Relaxed crystal structures

Sr2Zr7O16 (R-3), relaxed in r2SCAN+rVV10:
{"group": "R-3", "cell": {"a": 6.401, "c": 26.775}, "sites": [["Sr", "6c", 0, 0, 0.3336], ["Zr", "3a", 0, 0, 0], ["Zr", "18f", 0.0017, 0.3715, 0.885], ["O", "6c", 0, 0, 0.237], ["O", "6c", 0, 0, 0.4283], ["O", "18f", 0.0055, 0.2806, 0.9578], ["O", "18f", 0.0131, 0.289, 0.1366]]}

ZrSnO4 (Cmmm), relaxed in r2SCAN+rVV10:
{"group": "Cmmm", "cell": {"a": 6.779, "b": 6.846, "c": 3.215}, "sites": [["Zr", "2a", 0, 0, 0], ["Sn", "2c", 0.5, 0, 0.5], ["O", "4h", 0.1967, 0, 0.5], ["O", "4i", 0, 0.3075, 0]]}

ZrSnO4 (P2/c), relaxed in r2SCAN+rVV10:
{"group": "P2/c", "cell": {"a": 4.875, "b": 5.704, "c": 5.228, "beta": 91.87}, "sites": [["Zr", "2f", 0.5, 0.6815, 0.25], ["Sn", "2e", 0, 0.1701, 0.25], ["O", "4g", 0.2269, 0.8966, 0.431], ["O", "4g", 0.2714, 0.395, 0.417]]}

Ba4Zr3O10 (I4/mmm), relaxed in r2SCAN+rVV10:
{"group": "I4/mmm", "cell": {"a": 4.192, "c": 30.16}, "sites": [["Ba", "4e", 0, 0, 0.2962], ["Ba", "4e", 0, 0, 0.4311], ["Zr", "2a", 0, 0, 0], ["Zr", "4e", 0, 0, 0.1399], ["O", "4c", 0, 0.5, 0], ["O", "4e", 0, 0, 0.0695], ["O", "4e", 0, 0, 0.2091], ["O", "8g", 0, 0.5, 0.139]]}
